Relaxed structures from a DFT study of these cases:
- the reaction RuO4 → RuO4* (in which the surface's Si-N bond parts) on amorphous Si3N4 with 4.3 NH2 and 4.3 NH per nm²
- the reaction N-H* + RuO4 → N-RuO3(OH)* on amorphous Si3N4 with 4.3 NH2 and 4.3 NH per nm²
- RuO4 adsorbed on amorphous Si3N4 with 4.3 NH2 and 4.3 NH per nm²

They can include metastable forms and reference structures, such as a clean host or a free molecule. Learned potentials proposed many of the starting structures, and made any amorphous part.

A slab (H28N46O4RuSi31), relaxed in r2SCAN+rVV10 with the first 39 atoms held:
110
Lattice="10.7284 0 0 0.5929 10.8538 0 0 0 27.5" pbc="T T F"
H 2.188 4.547 6
H 5.754 2.33 6.18
H 10.494 4.26 6.169
H 3.997 7.335 6.398
H 6.981 8.052 6.418
H 3.483 2.948 6.589
H 6.258 10.457 6.727
H 5.228 4.858 6.786
Si 1.007 4.578 6.898
H 1.956 8.568 7.009
H 10.335 1.802 7.178
N 3.734 6.919 7.282
Si 5.192 1.868 7.478
N 3.711 2.662 7.536
N 8.811 6.255 7.483
H 2.967 10.382 7.474
N 5.474 0.144 7.553
H 8.732 0.884 7.606
H 11.187 8.916 7.608
N 0.959 6.191 7.706
Si 7.428 7.49 7.714
N 8.138 0.096 7.828
Si 4.791 5.75 7.882
Si 2.231 7.385 7.867
N 10.335 8.554 8.019
N 1.193 3.546 8.276
Si 10.277 6.88 8.401
N 3.258 10.443 8.433
Si 10.619 2.415 8.501
N 6.178 6.616 8.522
Si 6.696 0.455 8.708
N 6.376 2.136 8.84
Si 2.89 3.427 8.774
Si 9.291 9.658 8.783
Si 8.696 4.95 8.914
N 7.897 8.588 8.904
N 9.094 3.269 8.985
N 3.942 4.813 9.137
N 2.371 7.853 9.543
Si 2.26 0.795 9.616
N 0.538 1.137 9.564
Si 3.484 9.261 9.629
Si 7.494 3.03 9.841
N 9.804 5.958 9.788
N 7.274 4.743 9.89
N 3.078 2.26 9.995
N 4.981 8.631 9.999
Si 6.642 8.918 10.043
Si 6.427 6.203 10.216
N 7.103 10.531 10.344
N 9.644 10.519 10.319
Si 3.925 5.099 10.821
N 3.426 10.558 10.806
Si 10.524 0.267 10.904
Si 1.961 7.078 11.102
N 7.038 7.591 11.101
N 5.009 6.295 11.221
N 2.301 5.354 11.279
N 7.784 2.464 11.463
Si 10.033 5.748 11.454
Si 8.423 10.336 11.516
Si 3.665 2.452 11.614
N 4.648 3.794 11.586
Si 4.7 7.945 11.621
N 0.959 9.68 11.616
N 10.526 4.116 11.843
N 11.108 7.055 11.763
N 3.03 8.006 12.135
N 4.741 1.268 12.233
N 10.488 1.359 12.274
Si 9.426 2.767 12.287
Si 4.375 10.708 12.266
Si 1.465 4.257 12.368
Si 10.633 8.576 12.436
N 8.955 8.86 12.382
H 5.076 4.033 12.476
N 8.729 6.027 12.523
Si 6.444 1.778 12.551
N 2.234 2.712 12.571
Si 7.909 7.507 12.557
N 5.258 9.28 12.59
Si 2.139 9.374 12.847
N 7.38 0.39 12.899
Si 1.278 1.419 13.231
H 8.568 5.316 13.229
N 2.936 10.843 13.311
H 5.767 9.122 13.454
H 7.862 10.681 13.73
N 6.166 2.85 13.851
N 8.984 3.184 13.914
O 4.251 5.851 13.935
N 0.863 8.809 13.882
N 1.551 5.006 13.963
H 1.164 5.946 13.963
N 7.002 7.623 14.029
H 6.86 3.479 14.222
H 6.284 6.922 14.188
H 8.483 2.441 14.39
H 5.343 2.746 14.424
H 9.835 3.321 14.453
H 1.053 4.459 14.662
H 0.974 8.176 14.661
N 0.818 1.927 14.817
H 7.561 7.703 14.868
H 0.169 1.308 15.287
H 1.621 2.068 15.422
Ru 3.654 5.368 15.449
O 3.366 3.697 15.578
O 2.447 6.375 16.088
O 4.981 5.626 16.473

A slab (H28N46O4RuSi31), relaxed in r2SCAN+rVV10 with the first 39 atoms held:
110
Lattice="10.7284 0 0 0.5929 10.8538 0 0 0 27.5" pbc="T T F"
H 2.188 4.547 6
H 5.754 2.33 6.18
H 10.494 4.26 6.169
H 3.997 7.335 6.398
H 6.981 8.052 6.418
H 3.483 2.948 6.589
H 6.258 10.457 6.727
H 5.228 4.858 6.786
Si 1.007 4.578 6.898
H 1.956 8.568 7.009
H 10.335 1.802 7.178
N 3.734 6.919 7.282
Si 5.192 1.868 7.478
N 3.711 2.662 7.536
N 8.811 6.255 7.483
H 2.967 10.382 7.474
N 5.474 0.144 7.553
H 8.732 0.884 7.606
H 11.187 8.916 7.608
N 0.959 6.191 7.706
Si 7.428 7.49 7.714
N 8.138 0.096 7.828
Si 4.791 5.75 7.882
Si 2.231 7.385 7.867
N 10.335 8.554 8.019
N 1.193 3.546 8.276
Si 10.277 6.88 8.401
N 3.258 10.443 8.433
Si 10.619 2.415 8.501
N 6.178 6.616 8.522
Si 6.696 0.455 8.708
N 6.376 2.136 8.84
Si 2.89 3.427 8.774
Si 9.291 9.658 8.783
Si 8.696 4.95 8.914
N 7.897 8.588 8.904
N 9.094 3.269 8.985
N 3.942 4.813 9.137
N 2.371 7.853 9.543
Si 2.241 0.805 9.601
N 0.528 1.12 9.57
Si 3.466 9.259 9.64
Si 7.493 3.035 9.826
N 9.795 5.97 9.78
N 7.27 4.74 9.877
N 3.057 2.267 10.005
N 4.973 8.659 10.028
Si 6.645 8.912 10.044
Si 6.433 6.201 10.214
N 9.693 10.439 10.344
N 7.123 10.53 10.345
Si 3.9 5.111 10.82
N 3.377 10.577 10.818
Si 10.559 0.215 10.947
Si 1.943 7.087 11.1
N 7.051 7.587 11.089
N 2.268 5.358 11.244
N 5.018 6.28 11.227
N 7.772 2.48 11.446
Si 10.018 5.78 11.441
Si 8.437 10.319 11.525
Si 3.623 2.465 11.631
N 4.588 3.812 11.623
Si 4.697 7.921 11.628
N 11.086 7.099 11.742
N 10.511 4.147 11.8
N 1.041 9.731 11.836
N 3.035 7.953 12.136
Si 4.448 10.698 12.142
N 4.744 1.282 12.198
N 10.432 1.4 12.233
Si 9.402 2.826 12.253
Si 1.426 4.298 12.384
N 8.934 8.869 12.418
Si 6.456 1.791 12.527
H 5.07 4.027 12.491
N 8.689 6.01 12.486
Si 10.631 8.604 12.485
N 2.189 2.725 12.604
Si 7.9 7.504 12.568
N 5.283 9.282 12.566
N 7.384 0.405 12.888
Si 1.159 1.475 13.197
Si 2.236 9.155 13.194
N 2.4 0.029 13.302
H 8.638 5.36 13.262
H 5.634 9.133 13.503
H 7.878 10.718 13.735
N 6.178 2.886 13.812
N 9.012 3.264 13.889
N 1.386 4.966 13.973
H 1.293 5.971 14.042
N 7.009 7.511 14.027
N 0.746 8.715 13.99
H 6.938 3.434 14.187
H 9.846 3.618 14.353
H 6.573 6.671 14.376
H 8.657 2.503 14.455
H 5.445 2.682 14.474
O 3.061 0.344 14.619
H 2.105 4.65 14.608
O 3.209 8.686 14.607
N 0.666 1.681 14.81
H 0.724 8.098 14.788
H 7.135 8.188 14.762
H 10.582 1.152 15.094
H 1.36 1.677 15.542
Ru 3.971 9.825 15.83
O 5.639 9.526 15.874
O 2.97 9.959 17.171

A slab (H28N46O4RuSi31), relaxed in r2SCAN+rVV10 with the first 39 atoms held:
110
Lattice="10.7284 0 0 0.5929 10.8538 0 0 0 27.5" pbc="T T F"
H 2.188 4.547 6
H 5.754 2.33 6.18
H 10.494 4.26 6.169
H 3.997 7.335 6.398
H 6.981 8.052 6.418
H 3.483 2.948 6.589
H 6.258 10.457 6.727
H 5.228 4.858 6.786
Si 1.007 4.578 6.898
H 1.956 8.568 7.009
H 10.335 1.802 7.178
N 3.734 6.919 7.282
Si 5.192 1.868 7.478
N 3.711 2.662 7.536
N 8.811 6.255 7.483
H 2.967 10.382 7.474
N 5.474 0.144 7.553
H 8.732 0.884 7.606
H 11.187 8.916 7.608
N 0.959 6.191 7.706
Si 7.428 7.49 7.714
N 8.138 0.096 7.828
Si 4.791 5.75 7.882
Si 2.231 7.385 7.867
N 10.335 8.554 8.019
N 1.193 3.546 8.276
Si 10.277 6.88 8.401
N 3.258 10.443 8.433
Si 10.619 2.415 8.501
N 6.178 6.616 8.522
Si 6.696 0.455 8.708
N 6.376 2.136 8.84
Si 2.89 3.427 8.774
Si 9.291 9.658 8.783
Si 8.696 4.95 8.914
N 7.897 8.588 8.904
N 9.094 3.269 8.985
N 3.942 4.813 9.137
N 2.371 7.853 9.543
Si 2.253 0.802 9.608
N 0.536 1.131 9.577
Si 3.466 9.259 9.635
Si 7.493 3.031 9.836
N 9.8 5.959 9.786
N 7.271 4.742 9.884
N 3.081 2.257 9.986
N 4.976 8.644 9.989
Si 6.644 8.921 10.044
Si 6.428 6.201 10.219
N 7.128 10.532 10.341
N 9.69 10.46 10.335
Si 3.908 5.107 10.821
N 3.405 10.566 10.818
Si 10.556 0.241 10.944
Si 1.947 7.081 11.091
N 7.036 7.594 11.1
N 2.276 5.359 11.244
N 5.011 6.29 11.229
N 7.779 2.464 11.452
Si 10.031 5.761 11.453
Si 8.44 10.33 11.522
Si 3.649 2.459 11.608
N 4.621 3.806 11.597
Si 4.683 7.938 11.611
N 11.091 7.093 11.726
N 10.524 4.132 11.842
N 1.022 9.718 11.783
N 3.024 7.973 12.12
N 4.738 1.271 12.198
N 10.459 1.375 12.269
Si 9.417 2.797 12.274
Si 4.376 10.716 12.253
Si 1.469 4.286 12.391
N 8.951 8.867 12.391
Si 6.441 1.776 12.536
N 2.212 2.709 12.548
H 5.057 4.019 12.491
N 8.717 6.032 12.514
Si 10.636 8.589 12.46
Si 7.911 7.516 12.556
N 5.249 9.282 12.553
N 7.375 0.392 12.894
Si 2.223 9.226 13.126
Si 1.242 1.446 13.209
H 8.582 5.332 13.237
N 2.348 0.015 13.351
H 5.835 9.144 13.37
H 7.843 10.693 13.73
N 6.156 2.872 13.817
N 8.971 3.227 13.898
N 1.654 5.026 13.923
H 1.581 6.028 14.019
N 7.008 7.667 14.026
N 0.766 8.734 13.953
H 6.889 3.453 14.193
H 6.331 6.954 14.268
H 8.538 2.467 14.412
H 9.814 3.471 14.41
H 5.413 2.664 14.466
O 3.241 8.701 14.59
N 0.756 1.957 14.781
H 1.389 4.535 14.762
H 7.548 7.9 14.849
H 0.77 8.132 14.762
O 4.67 0.006 15.005
H 10.753 1.397 15.201
H 1.514 2.005 15.45
Ru 3.915 10.018 15.61
O 2.182 0.164 16.355
O 4.506 8.978 16.82

A slab (H28N46O4RuSi31), relaxed in r2SCAN+rVV10 with the first 39 atoms held:
110
Lattice="10.7284 0 0 0.5929 10.8538 0 0 0 27.5" pbc="T T F"
H 2.188 4.547 6
H 5.754 2.33 6.18
H 10.494 4.26 6.169
H 3.997 7.335 6.398
H 6.981 8.052 6.418
H 3.483 2.948 6.589
H 6.258 10.457 6.727
H 5.228 4.858 6.786
Si 1.007 4.578 6.898
H 1.956 8.568 7.009
H 10.335 1.802 7.178
N 3.734 6.919 7.282
Si 5.192 1.868 7.478
N 3.711 2.662 7.536
N 8.811 6.255 7.483
H 2.967 10.382 7.474
N 5.474 0.144 7.553
H 8.732 0.884 7.606
H 11.187 8.916 7.608
N 0.959 6.191 7.706
Si 7.428 7.49 7.714
N 8.138 0.096 7.828
Si 4.791 5.75 7.882
Si 2.231 7.385 7.867
N 10.335 8.554 8.019
N 1.193 3.546 8.276
Si 10.277 6.88 8.401
N 3.258 10.443 8.433
Si 10.619 2.415 8.501
N 6.178 6.616 8.522
Si 6.696 0.455 8.708
N 6.376 2.136 8.84
Si 2.89 3.427 8.774
Si 9.291 9.658 8.783
Si 8.696 4.95 8.914
N 7.897 8.588 8.904
N 9.094 3.269 8.985
N 3.942 4.813 9.137
N 2.371 7.853 9.543
N 5.137 8.667 9.454
Si 2.288 0.756 9.619
N 0.561 1.147 9.572
Si 3.576 9.189 9.561
Si 7.48 3.041 9.841
N 9.803 5.952 9.787
N 7.236 4.768 9.86
N 3.088 2.245 10.004
Si 6.653 8.9 10.04
Si 6.39 6.248 10.261
N 9.622 10.579 10.298
N 7.078 10.525 10.361
Si 3.892 5.138 10.802
N 3.538 10.457 10.764
Si 10.505 0.311 10.891
N 4.897 6.431 11.126
Si 1.927 7.112 11.097
N 7.07 7.58 11.106
N 2.271 5.389 11.246
N 7.772 2.504 11.472
Si 10.01 5.771 11.46
Si 8.413 10.367 11.502
Si 3.668 2.464 11.628
N 4.619 3.846 11.609
N 0.949 9.716 11.575
N 11.07 7.094 11.746
N 10.53 4.157 11.883
N 4.736 1.249 12.236
N 2.883 8.008 12.248
Si 4.392 10.648 12.246
N 10.476 1.398 12.268
Si 9.418 2.807 12.306
N 8.953 8.901 12.311
Si 1.477 4.31 12.381
Si 4.51 7.579 12.399
Si 10.607 8.624 12.396
H 5.038 4.086 12.503
N 8.691 6.029 12.518
Si 6.434 1.796 12.564
N 2.236 2.757 12.581
Si 7.933 7.544 12.563
N 5.176 9.169 12.658
N 7.369 0.405 12.892
Si 2.062 9.434 12.861
N 2.325 0.028 13.238
Si 1.27 1.463 13.213
H 8.631 5.381 13.297
H 5.972 9.185 13.297
O 4.725 6.569 13.698
H 7.932 10.733 13.753
N 6.174 2.863 13.86
N 8.987 3.227 13.931
N 1.68 5.137 13.922
N 0.753 8.93 13.879
H 1.187 6.024 13.959
H 6.835 3.568 14.146
N 7.238 7.856 14.107
H 8.455 2.524 14.431
H 5.327 2.855 14.408
H 9.835 3.382 14.469
H 6.601 7.233 14.589
H 1.389 4.577 14.718
H 0.86 8.312 14.671
N 0.824 1.925 14.814
H 7.889 8.264 14.764
H 0.127 1.335 15.25
Ru 3.859 5.995 15.255
H 1.619 1.992 15.44
O 3.882 4.31 15.449
O 2.597 6.983 15.798
O 5.193 6.509 16.232

A slab (H28N46O4RuSi31), relaxed in r2SCAN+rVV10 with the first 39 atoms held:
110
Lattice="10.7284 0 0 0.5929 10.8538 0 0 0 27.5" pbc="T T F"
H 2.188 4.547 6
H 5.754 2.33 6.18
H 10.494 4.26 6.169
H 3.997 7.335 6.398
H 6.981 8.052 6.418
H 3.483 2.948 6.589
H 6.258 10.457 6.727
H 5.228 4.858 6.786
Si 1.007 4.578 6.898
H 1.956 8.568 7.009
H 10.335 1.802 7.178
N 3.734 6.919 7.282
Si 5.192 1.868 7.478
N 3.711 2.662 7.536
N 8.811 6.255 7.483
H 2.967 10.382 7.474
N 5.474 0.144 7.553
H 8.732 0.884 7.606
H 11.187 8.916 7.608
N 0.959 6.191 7.706
Si 7.428 7.49 7.714
N 8.138 0.096 7.828
Si 4.791 5.75 7.882
Si 2.231 7.385 7.867
N 10.335 8.554 8.019
N 1.193 3.546 8.276
Si 10.277 6.88 8.401
N 3.258 10.443 8.433
Si 10.619 2.415 8.501
N 6.178 6.616 8.522
Si 6.696 0.455 8.708
N 6.376 2.136 8.84
Si 2.89 3.427 8.774
Si 9.291 9.658 8.783
Si 8.696 4.95 8.914
N 7.897 8.588 8.904
N 9.094 3.269 8.985
N 3.942 4.813 9.137
N 2.371 7.853 9.543
Si 2.26 0.795 9.616
N 0.538 1.138 9.564
Si 3.484 9.261 9.63
Si 7.494 3.03 9.841
N 9.804 5.958 9.788
N 7.273 4.743 9.889
N 3.078 2.26 9.995
N 4.982 8.631 9.999
Si 6.642 8.918 10.043
Si 6.427 6.204 10.216
N 7.103 10.531 10.345
N 9.643 10.518 10.319
Si 3.925 5.099 10.821
N 3.427 10.558 10.807
Si 10.523 0.267 10.903
Si 1.962 7.078 11.103
N 7.039 7.59 11.101
N 5.009 6.294 11.221
N 2.302 5.354 11.28
N 7.784 2.465 11.463
Si 10.033 5.748 11.454
Si 8.422 10.335 11.516
Si 3.665 2.451 11.614
N 4.649 3.793 11.585
Si 4.7 7.945 11.621
N 0.959 9.68 11.617
N 10.527 4.116 11.843
N 11.109 7.055 11.764
N 3.03 8.006 12.135
N 4.741 1.267 12.234
N 10.487 1.359 12.273
Si 9.426 2.768 12.287
Si 4.375 10.708 12.267
Si 1.465 4.256 12.368
Si 10.633 8.576 12.436
N 8.955 8.86 12.383
H 5.075 4.034 12.475
N 8.729 6.026 12.522
Si 6.445 1.777 12.551
N 2.234 2.711 12.571
Si 7.909 7.506 12.557
N 5.259 9.28 12.59
Si 2.139 9.374 12.847
N 7.381 0.39 12.898
Si 1.277 1.417 13.23
H 8.572 5.316 13.23
N 2.936 10.842 13.312
H 5.763 9.12 13.457
H 7.867 10.683 13.732
N 6.167 2.846 13.854
N 8.984 3.188 13.913
O 4.251 5.843 13.929
N 0.862 8.81 13.882
N 1.552 5 13.966
H 1.162 5.938 13.971
N 7.001 7.619 14.029
H 6.853 3.487 14.218
H 6.288 6.912 14.187
H 8.473 2.451 14.389
H 5.337 2.751 14.418
H 9.835 3.318 14.454
H 1.057 4.447 14.662
H 0.974 8.176 14.661
N 0.812 1.921 14.816
H 7.559 7.704 14.868
H 0.154 1.304 15.277
H 1.611 2.052 15.428
Ru 3.66 5.353 15.443
O 3.376 3.68 15.562
O 2.455 6.356 16.092
O 4.991 5.607 16.463

A slab (H28N46Si31), relaxed in r2SCAN+rVV10 with the first 39 atoms held:
105
Lattice="10.7284 0 0 0.5929 10.8538 0 0 0 27.5" pbc="T T F"
H 2.188 4.547 6
H 5.754 2.33 6.18
H 10.494 4.26 6.169
H 3.997 7.335 6.398
H 6.981 8.052 6.418
H 3.483 2.948 6.589
H 6.258 10.457 6.727
H 5.228 4.858 6.786
Si 1.007 4.578 6.898
H 1.956 8.568 7.009
H 10.335 1.802 7.178
N 3.734 6.919 7.282
Si 5.192 1.868 7.478
N 3.711 2.662 7.536
N 8.811 6.255 7.483
H 2.967 10.382 7.474
N 5.474 0.144 7.553
H 8.732 0.884 7.606
H 11.187 8.916 7.608
N 0.959 6.191 7.706
Si 7.428 7.49 7.714
N 8.138 0.096 7.828
Si 4.791 5.75 7.882
Si 2.231 7.385 7.867
N 10.335 8.554 8.019
N 1.193 3.546 8.276
Si 10.277 6.88 8.401
N 3.258 10.443 8.433
Si 10.619 2.415 8.501
N 6.178 6.616 8.522
Si 6.696 0.455 8.708
N 6.376 2.136 8.84
Si 2.89 3.427 8.774
Si 9.291 9.658 8.783
Si 8.696 4.95 8.914
N 7.897 8.588 8.904
N 9.094 3.269 8.985
N 3.942 4.813 9.137
N 2.371 7.853 9.543
Si 2.261 0.795 9.616
N 0.538 1.136 9.56
Si 3.485 9.261 9.628
Si 7.496 3.029 9.838
N 9.803 5.959 9.787
N 7.274 4.741 9.892
N 3.078 2.26 9.996
N 4.979 8.625 10
Si 6.639 8.916 10.04
Si 6.423 6.199 10.215
N 7.101 10.53 10.344
N 9.644 10.519 10.316
Si 3.915 5.099 10.822
N 3.425 10.558 10.807
Si 10.523 0.268 10.897
Si 1.961 7.069 11.101
N 7.038 7.588 11.097
N 5.012 6.284 11.249
N 2.289 5.347 11.265
Si 10.041 5.742 11.45
N 7.787 2.46 11.458
Si 8.423 10.339 11.51
Si 3.651 2.448 11.62
N 4.629 3.793 11.596
Si 4.697 7.944 11.615
N 0.964 9.684 11.612
N 10.531 4.113 11.834
N 11.108 7.058 11.757
N 3.031 7.993 12.143
N 4.74 1.269 12.237
N 10.478 1.355 12.268
Si 9.434 2.774 12.274
Si 4.378 10.705 12.261
Si 1.47 4.262 12.398
Si 10.635 8.578 12.422
N 8.957 8.864 12.375
Si 6.447 1.775 12.541
H 5.079 4.029 12.474
N 8.732 6.025 12.516
Si 7.919 7.508 12.541
N 2.221 2.692 12.579
N 5.262 9.276 12.586
Si 2.143 9.368 12.839
N 7.382 0.391 12.899
Si 1.268 1.396 13.225
H 8.582 5.321 13.23
N 2.944 10.831 13.316
H 5.762 9.12 13.454
H 7.842 10.67 13.718
N 6.19 2.849 13.847
N 9.001 3.195 13.907
N 0.858 8.814 13.876
N 1.618 4.977 13.956
N 7.032 7.633 14.033
H 1.322 5.935 14.072
H 6.894 3.482 14.19
H 6.37 6.892 14.233
H 8.55 2.436 14.409
H 5.345 2.806 14.39
H 9.847 3.417 14.425
H 0.964 8.143 14.623
H 1.354 4.408 14.747
N 0.774 1.817 14.832
H 7.623 7.757 14.845
H 10.706 1.279 15.15
H 1.518 1.689 15.509

A slab (H28N46O4RuSi31), relaxed in r2SCAN+rVV10 with the first 39 atoms held:
110
Lattice="10.7284 0 0 0.5929 10.8538 0 0 0 27.5" pbc="T T F"
H 2.188 4.547 6
H 5.754 2.33 6.18
H 10.494 4.26 6.169
H 3.997 7.335 6.398
H 6.981 8.052 6.418
H 3.483 2.948 6.589
H 6.258 10.457 6.727
H 5.228 4.858 6.786
Si 1.007 4.578 6.898
H 1.956 8.568 7.009
H 10.335 1.802 7.178
N 3.734 6.919 7.282
Si 5.192 1.868 7.478
N 3.711 2.662 7.536
N 8.811 6.255 7.483
H 2.967 10.382 7.474
N 5.474 0.144 7.553
H 8.732 0.884 7.606
H 11.187 8.916 7.608
N 0.959 6.191 7.706
Si 7.428 7.49 7.714
N 8.138 0.096 7.828
Si 4.791 5.75 7.882
Si 2.231 7.385 7.867
N 10.335 8.554 8.019
N 1.193 3.546 8.276
Si 10.277 6.88 8.401
N 3.258 10.443 8.433
Si 10.619 2.415 8.501
N 6.178 6.616 8.522
Si 6.696 0.455 8.708
N 6.376 2.136 8.84
Si 2.89 3.427 8.774
Si 9.291 9.658 8.783
Si 8.696 4.95 8.914
N 7.897 8.588 8.904
N 9.094 3.269 8.985
N 3.942 4.813 9.137
N 2.371 7.853 9.543
Si 2.258 0.791 9.614
N 0.539 1.137 9.558
Si 3.488 9.258 9.63
Si 7.496 3.03 9.843
N 9.804 5.958 9.784
N 7.276 4.743 9.893
N 3.065 2.263 10
N 4.982 8.624 10.003
Si 6.643 8.915 10.046
Si 6.427 6.203 10.219
N 7.102 10.53 10.343
N 9.644 10.523 10.316
Si 3.932 5.094 10.823
N 3.438 10.56 10.803
Si 10.526 0.27 10.898
Si 1.967 7.079 11.107
N 7.043 7.586 11.103
N 5.013 6.287 11.247
N 2.312 5.349 11.291
Si 10.033 5.762 11.446
N 7.794 2.466 11.463
Si 8.423 10.336 11.514
Si 3.675 2.446 11.604
N 4.67 3.781 11.569
Si 4.698 7.946 11.626
N 0.97 9.687 11.607
N 11.107 7.069 11.741
N 10.529 4.124 11.828
N 3.032 8.002 12.142
N 4.743 1.27 12.244
N 10.501 1.369 12.264
Si 9.428 2.769 12.29
Si 4.381 10.706 12.266
Si 1.449 4.267 12.366
Si 10.636 8.586 12.427
N 8.957 8.862 12.372
H 5.031 4.055 12.478
N 8.744 6.035 12.531
Si 6.453 1.782 12.559
N 2.251 2.727 12.605
Si 7.912 7.511 12.561
N 5.265 9.279 12.588
N 7.384 0.39 12.895
Si 2.139 9.371 12.852
Si 1.275 1.408 13.242
H 8.573 5.309 13.221
N 2.941 10.842 13.302
H 5.761 9.123 13.46
H 7.889 10.695 13.738
N 6.232 2.827 13.885
N 9.021 3.225 13.909
N 0.85 8.833 13.873
H 3.194 3.656 13.981
N 1.278 5.011 13.957
N 7.013 7.637 14.034
H 6.872 3.574 14.102
H 0.381 5.461 14.114
H 6.278 6.965 14.226
H 5.34 2.937 14.343
O 3.663 4.462 14.276
H 8.468 2.543 14.417
H 9.882 3.338 14.441
H 0.92 8.192 14.655
N 0.785 1.856 14.826
H 7.575 7.746 14.868
H 0.116 1.227 15.253
O 3.724 6.737 15.262
Ru 2.484 5.587 15.391
H 1.535 2.021 15.486
O 1.107 6.52 15.807
O 2.646 4.525 16.697

A slab (H28N46Si31), relaxed in r2SCAN+rVV10 with the first 39 atoms held:
105
Lattice="10.7284 0 0 0.5929 10.8538 0 0 0 27.5" pbc="T T F"
H 2.188 4.547 6
H 5.754 2.33 6.18
H 10.494 4.261 6.169
H 3.997 7.335 6.398
H 6.981 8.052 6.417
H 3.483 2.948 6.589
H 6.258 10.457 6.727
H 5.228 4.859 6.786
Si 1.007 4.577 6.898
H 1.956 8.568 7.009
H 10.335 1.802 7.178
N 3.734 6.919 7.282
Si 5.192 1.868 7.478
N 3.711 2.662 7.536
N 8.811 6.255 7.483
H 2.967 10.382 7.474
N 5.474 0.144 7.553
H 8.732 0.884 7.605
H 11.187 8.916 7.608
N 0.959 6.191 7.706
Si 7.428 7.49 7.714
N 8.138 0.096 7.828
Si 4.791 5.75 7.882
Si 2.231 7.385 7.867
N 10.335 8.554 8.019
N 1.193 3.546 8.275
Si 10.277 6.88 8.401
N 3.258 10.443 8.433
Si 10.619 2.415 8.501
N 6.178 6.616 8.522
Si 6.697 0.455 8.707
N 6.376 2.136 8.839
Si 2.889 3.427 8.774
Si 9.291 9.658 8.783
Si 8.696 4.95 8.914
N 7.897 8.588 8.904
N 9.094 3.269 8.985
N 3.942 4.813 9.137
N 2.371 7.853 9.543
Si 2.26 0.794 9.617
N 0.538 1.136 9.561
Si 3.486 9.261 9.628
Si 7.497 3.029 9.837
N 9.801 5.96 9.785
N 7.273 4.739 9.889
N 3.073 2.262 10
N 4.979 8.625 10
Si 6.639 8.917 10.039
Si 6.425 6.198 10.216
N 7.101 10.531 10.344
N 9.644 10.519 10.316
Si 3.917 5.097 10.823
N 3.427 10.558 10.807
Si 10.523 0.268 10.898
Si 1.96 7.07 11.098
N 7.036 7.589 11.097
N 5.013 6.282 11.249
N 2.293 5.348 11.272
Si 10.039 5.743 11.447
N 7.789 2.459 11.457
Si 8.423 10.339 11.511
Si 3.647 2.448 11.626
N 4.625 3.792 11.601
Si 4.702 7.942 11.615
N 0.965 9.685 11.614
N 11.106 7.06 11.747
N 10.532 4.111 11.818
N 3.033 7.987 12.148
N 4.739 1.27 12.244
N 10.476 1.356 12.269
Si 9.438 2.778 12.274
Si 4.378 10.704 12.262
Si 1.458 4.263 12.397
Si 10.636 8.575 12.42
N 8.957 8.865 12.375
Si 6.45 1.777 12.539
H 5.094 4.015 12.472
N 8.718 6.017 12.5
Si 7.922 7.507 12.538
N 2.217 2.693 12.59
N 5.264 9.275 12.587
Si 2.142 9.364 12.842
N 7.384 0.392 12.9
Si 1.264 1.39 13.231
H 8.615 5.342 13.25
N 2.946 10.827 13.317
H 5.76 9.114 13.456
H 7.842 10.67 13.718
N 6.2 2.88 13.823
N 9.025 3.219 13.908
N 0.858 8.801 13.876
N 1.475 5 13.956
H 1.819 5.945 14.031
N 7.044 7.632 14.037
H 6.952 3.449 14.183
H 6.432 6.857 14.265
H 5.415 2.764 14.442
H 9.858 3.545 14.392
H 8.641 2.456 14.454
H 0.951 8.102 14.598
H 1.751 4.432 14.742
N 0.778 1.784 14.843
H 7.643 7.808 14.834
H 10.676 1.288 15.142
H 1.506 1.592 15.52
